Relaxed structures: Im-3m Na(110) on Ia-3 Dy2O3(110)

12 cells of Na(110) on 2 of Dy2O3(110), with [1-12] along [001]; the film is strained by +3.1% and +3.1% in the plane and −2.3% along its normal. The learned potential PET-MAD placed the film on the substrate, for up to three pairs of terminations. DFT then relaxed up to 6 Å on each side of the interface, with the rest of the substrate held and the rest of the film rigid, and the same atoms of each slab alone.

The interface (Dy80Na48O120), relaxed in r2SCAN+rVV10:
248
Lattice="6.1025 8.6302 0 -12.205 8.6302 0 0 0 43.2" pbc="T T F"
O 0.855 4.252 7.616
O -2.197 12.883 7.616
O -8.381 10.965 7.678
O 0.773 10.965 7.678
O -2.51 5.915 7.834
Dy -7.895 8.844 7.803
Dy 1.259 8.844 7.803
O -5.561 14.545 7.834
O -6.71 6.97 7.875
O 2.444 6.97 7.875
Dy 1.538 2.22 7.983
Dy -4.55 6.518 8.012
Dy 4.603 6.518 8.012
Dy -1.514 10.85 7.983
O -0.663 1.954 8.186
Dy -1.242 4.162 8.161
O -9.94 8.647 8.225
O -0.786 8.647 8.225
O -3.714 10.584 8.186
Dy -4.293 12.792 8.161
Dy -7.433 5.336 9.328
Dy 1.72 5.336 9.328
O -5.121 5.219 9.605
Dy -1.712 7.254 9.641
O -3.91 7.819 9.566
O 5.244 7.819 9.566
O -6.963 9.442 9.627
O 2.191 9.442 9.627
O -8.172 13.849 9.605
Dy -4.764 15.884 9.641
Dy -7.804 11.621 9.717
Dy 1.349 11.621 9.717
O 2.08 3.1 9.902
O -2.562 3.377 9.863
O -0.466 5.39 9.863
O -0.971 11.73 9.902
O -5.613 12.008 9.863
O -3.517 14.021 9.863
Dy -1.689 1.255 9.968
Dy -4.74 9.885 9.968
O -9.888 8.53 11.278
O -0.734 8.53 11.278
O -7.102 6.427 11.353
O 2.052 6.427 11.353
Dy -4.781 6.618 11.398
Dy 4.372 6.618 11.398
O -0.462 2.306 11.543
O -3.514 10.936 11.543
Dy -1.512 4.323 11.617
Dy -7.633 8.63 11.63
Dy 1.521 8.63 11.63
Dy -4.564 12.954 11.617
O -2.577 6.33 11.681
O -5.628 14.96 11.681
Dy -10.474 10.652 11.845
Dy -1.32 10.652 11.845
O -8.157 10.84 11.845
O 0.997 10.84 11.845
O -5.364 8.703 11.941
O 3.79 8.703 11.941
Dy -10.483 7.412 13.242
Dy -1.329 7.412 13.242
O -2.576 3.229 13.318
O -5.106 5.572 13.329
O -5.628 11.86 13.318
O -8.157 14.202 13.329
O -0.475 5.247 13.406
O -3.526 13.878 13.406
Dy -1.329 1.357 13.483
Dy -7.431 5.672 13.483
Dy 1.722 5.672 13.483
Dy -4.38 9.987 13.483
O 2.054 3.459 13.56
O -8.301 7.831 13.638
O 0.852 7.831 13.638
O -11.353 9.435 13.648
O -2.199 9.435 13.648
O -0.997 12.089 13.56
Dy -4.774 3.375 13.724
Dy -7.825 12.006 13.724
O -5.25 8.624 15.032
O 3.904 8.624 15.032
Dy -1.722 4.454 15.111
O -2.324 6.708 15.12
Dy -4.774 13.084 15.111
O -5.375 15.338 15.12
O -8.427 10.47 15.263
O 0.727 10.47 15.263
Dy 1.526 2.158 15.352
O -0.727 2.476 15.44
Dy -4.577 6.473 15.352
Dy 4.577 6.473 15.352
Dy -1.526 10.788 15.352
O -3.779 11.106 15.44
O -6.83 6.237 15.583
O 2.324 6.237 15.583
Dy -7.431 8.491 15.592
Dy 1.722 8.491 15.592
O -3.904 4.321 15.671
O -6.955 12.951 15.671
Dy -1.329 0.94 16.979
Dy -4.38 9.57 16.979
O 2.199 3.51 17.055
O -0.852 5.114 17.066
O -11.208 9.486 17.143
O -2.054 9.486 17.143
O -0.852 12.14 17.055
O -3.904 13.744 17.066
Dy -1.722 7.273 17.22
Dy -7.825 11.588 17.22
Dy 1.329 11.588 17.22
Dy -4.774 15.904 17.22
O -8.679 7.698 17.297
O 0.475 7.698 17.297
O -4.048 7.374 17.375
O 5.106 7.374 17.375
O -6.577 9.716 17.385
O 2.576 9.716 17.385
Dy -7.825 5.533 17.461
Dy 1.329 5.533 17.461
Dy 1.329 2.297 18.848
O -3.779 4.233 18.769
Dy -1.722 10.927 18.848
O -6.83 12.863 18.769
O -0.997 2.112 18.857
O -4.048 10.743 18.857
O -6.577 6.612 19
O 2.576 6.612 19
Dy -1.526 4.315 19.089
Dy -7.628 8.63 19.089
Dy 1.526 8.63 19.089
Dy -4.577 12.945 19.089
O -8.679 10.648 19.177
O 0.475 10.648 19.177
Dy -4.38 6.334 19.329
O -2.054 6.518 19.32
Dy -7.431 14.964 19.329
O -5.106 15.148 19.32
O 0.727 4.397 19.408
O -2.324 13.028 19.408
Dy -4.372 3.1 20.711
Dy -7.421 11.731 20.713
O -8.685 7.547 20.793
O 0.468 7.545 20.791
O -11.206 9.87 20.798
O -2.051 9.873 20.799
Dy -1.33 1.351 20.944
Dy -7.427 5.674 20.946
Dy 1.732 5.672 20.944
O -6.573 9.558 20.89
O 2.58 9.555 20.882
Dy -4.379 9.987 20.947
O -4.049 7.777 21.017
O 5.11 7.77 21.027
O -2.19 3.525 21.114
O -5.258 5.117 21.106
O -5.234 12.161 21.123
O -8.3 13.748 21.113
Dy -1.737 7.69 21.167
Dy -4.786 16.319 21.173
O 0.872 4.293 22.517
O -2.174 12.925 22.53
Dy -7.815 8.748 22.6
Dy 1.343 8.748 22.59
O -8.437 10.997 22.565
O 0.735 10.994 22.574
O -2.343 6.182 22.745
Dy 1.516 2.142 22.844
Dy -1.517 10.776 22.842
O -5.368 14.806 22.764
Dy -4.62 6.466 22.859
Dy 4.545 6.466 22.876
O -6.858 6.769 22.903
O 2.304 6.772 22.896
O -0.731 1.898 23.05
Dy -1.35 4.182 23.099
O -3.773 10.539 23.057
Dy -4.387 12.812 23.111
O -10.002 8.617 23.179
O -0.849 8.618 23.178
Dy 1.688 5.178 24.383
Dy -1.329 13.783 24.397
O -5.17 5.092 24.484
O -3.896 7.838 24.513
O 5.286 7.812 24.547
O -8.247 13.735 24.492
Dy -1.753 7.291 24.568
O -6.973 9.435 24.561
O 2.196 9.405 24.553
Dy -7.864 11.605 24.595
Dy 1.33 11.587 24.619
O -5.657 11.917 24.627
Dy -4.774 15.907 24.587
O -2.562 3.282 24.67
O 2.067 3.038 24.795
O -0.472 5.545 24.774
Dy -4.882 9.8 24.782
Dy 4.289 9.781 24.796
O -0.961 11.635 24.806
O -3.501 14.136 24.895
Na 4.395 6.401 26.322
Na -4.728 6.538 26.261
Na -1.573 4.399 26.471
Na -4.947 12.855 26.525
Na 1.354 8.544 26.593
Na -7.646 8.867 26.711
Na -1.718 10.78 26.748
Na 1.5 2.486 26.858
Na -2.67 14.566 27.504
Na -5.531 16.835 28.055
Na -5.284 3.854 28.223
Na -2.315 1.676 28.419
Na -2.268 7.85 28.815
Na 0.814 5.716 29.141
Na -5.076 10.234 29.163
Na -8.207 12.224 29.316
Na -5.719 6.599 29.859
Na 3.706 7.436 29.902
Na -8.695 8.431 30.04
Na 0.577 9.736 29.987
Na -5.302 14.206 30.008
Na -2.471 4.431 30.086
Na -2.222 12.308 30.082
Na 0.611 2.089 30.212
Na -2.3 1.682 32.822
Na -5.352 3.839 32.822
Na 0.751 3.84 32.822
Na -8.403 5.997 32.822
Na -2.3 5.997 32.822
Na 3.802 5.997 32.822
Na -11.454 8.155 32.822
Na -5.352 8.155 32.822
Na 0.751 8.155 32.822
Na -8.403 10.312 32.822
Na -2.3 10.312 32.822
Na -5.352 12.47 32.822
Na 0.751 1.686 35.709
Na -2.3 3.844 35.709
Na -5.352 6.001 35.709
Na 0.751 6.001 35.709
Na -8.403 8.159 35.709
Na -2.3 8.159 35.709
Na 3.802 8.159 35.709
Na -5.352 10.316 35.709
Na 0.751 10.316 35.709
Na -8.403 12.474 35.709
Na -2.3 12.474 35.709
Na -5.352 14.631 35.709

The strained slab of Im-3m Na(110) alone (Na48), relaxed in r2SCAN+rVV10:
48
Lattice="6.1025 8.6302 0 -12.205 8.6302 0 0 0 22.4" pbc="T T F"
Na 0.703 3.772 6.896
Na -2.351 5.937 6.889
Na 3.756 5.935 6.892
Na -5.407 8.086 6.894
Na 0.703 8.098 6.911
Na -8.463 10.249 6.898
Na -2.354 10.245 6.904
Na 3.749 10.253 6.893
Na -5.406 12.404 6.886
Na 0.705 12.404 6.897
Na -2.352 14.568 6.892
Na -5.403 16.729 6.898
Na 0.697 1.62 9.737
Na -2.354 3.784 9.729
Na -5.411 5.937 9.735
Na 0.703 5.931 9.736
Na -8.456 8.093 9.734
Na -2.349 8.086 9.736
Na 3.739 8.095 9.731
Na -5.405 10.256 9.73
Na 0.699 10.262 9.745
Na -8.469 12.41 9.734
Na -2.349 12.411 9.734
Na -5.409 14.563 9.731
Na 0.698 3.781 12.627
Na -2.354 5.939 12.627
Na 3.749 5.939 12.627
Na -5.405 8.097 12.627
Na 0.698 8.097 12.627
Na -8.456 10.254 12.627
Na -2.354 10.254 12.627
Na 3.749 10.254 12.627
Na -5.405 12.412 12.627
Na 0.697 12.412 12.627
Na -2.354 14.569 12.627
Na -5.405 16.727 12.627
Na 0.698 1.628 15.514
Na -2.353 3.785 15.514
Na -5.405 5.943 15.514
Na 0.698 5.943 15.514
Na -8.456 8.101 15.514
Na -2.353 8.101 15.514
Na 3.749 8.101 15.514
Na -5.405 10.258 15.514
Na 0.698 10.258 15.514
Na -8.456 12.416 15.514
Na -2.353 12.416 15.514
Na -5.405 14.573 15.514
